Relaxed structures: PdN2

In PdN2, a fraction x of the N atoms was replaced by As. Every composition used one cell of 12 atoms with 8 of these sites, and the atoms and the lattice relaxed.

PdN2 (Pa-3), relaxed in r2SCAN (VASP):
{"group": "Pa-3", "cell": {"a": 5.015}, "sites": [["N", "8c", 0.0706, 0.5706, 0.9294], ["Pd", "4a", 0, 0, 0]]}

PdN2 (Pa-3), relaxed in PBEsol (VASP):
{"group": "Pa-3", "cell": {"a": 4.869}, "sites": [["N", "8c", 0.076, 0.576, 0.924], ["Pd", "4a", 0, 0, 0]]}

PdN2 (Pa-3), relaxed in GAM (VASP):
{"group": "Pa-3", "cell": {"a": 5.458}, "sites": [["N", "8c", 0.0616, 0.5616, 0.9384], ["Pd", "4a", 0, 0, 0]]}

Pd4AsN7 (R3), relaxed in PBEsol (VASP):
{"group": "R3", "cell": {"a": 7.365, "c": 8.773}, "sites": [["As", "3a", 0, 0, 0.4089], ["N", "3a", 0, 0, 0.6102], ["N", "9b", 0.0487, 0.4544, 0.5229], ["N", "9b", 0.1257, 0.7502, 0.804], ["Pd", "3a", 0, 0, 0.0003], ["Pd", "9b", 0.1719, 0.8208, 0.3333]]}

PdAsN (P213), relaxed in PBEsol (VASP):
{"group": "P2_13", "cell": {"a": 5.405}, "sites": [["As", "4a", 0.0934, 0.9066, 0.4066], ["N", "4a", 0.103, 0.603, 0.897], ["Pd", "4a", 0.0183, 0.4817, 0.5183]]}

PdAsN (P213), relaxed in GAM (VASP):
{"group": "P2_13", "cell": {"a": 5.632}, "sites": [["As", "4a", 0.0839, 0.9161, 0.4161], ["N", "4a", 0.0978, 0.5978, 0.9022], ["Pd", "4a", 0.0108, 0.4892, 0.5108]]}

Pd2As3N (P21), relaxed in PBEsol (VASP):
{"group": "P2_1", "cell": {"a": 5.717, "b": 5.743, "c": 5.774, "beta": 92.35}, "sites": [["As", "2a", 0.0875, 0.5924, 0.6681], ["As", "2a", 0.378, 0.3825, 0.1252], ["As", "2a", 0.3822, 0.1162, 0.6288], ["N", "2a", 0.0995, 0.9005, 0.1511], ["Pd", "2a", 0.0018, 0.0147, 0.7692], ["Pd", "2a", 0.4788, 0.9936, 0.245]]}

PdAs2 (Pa-3), relaxed in r2SCAN (VASP):
{"group": "Pa-3", "cell": {"a": 6.027}, "sites": [["As", "8c", 0.116, 0.616, 0.884], ["Pd", "4a", 0, 0, 0]]}

PdAs2 (Pa-3), relaxed in GAM (VASP):
{"group": "Pa-3", "cell": {"a": 6.2}, "sites": [["As", "8c", 0.1127, 0.6127, 0.8873], ["Pd", "4a", 0, 0, 0]]}
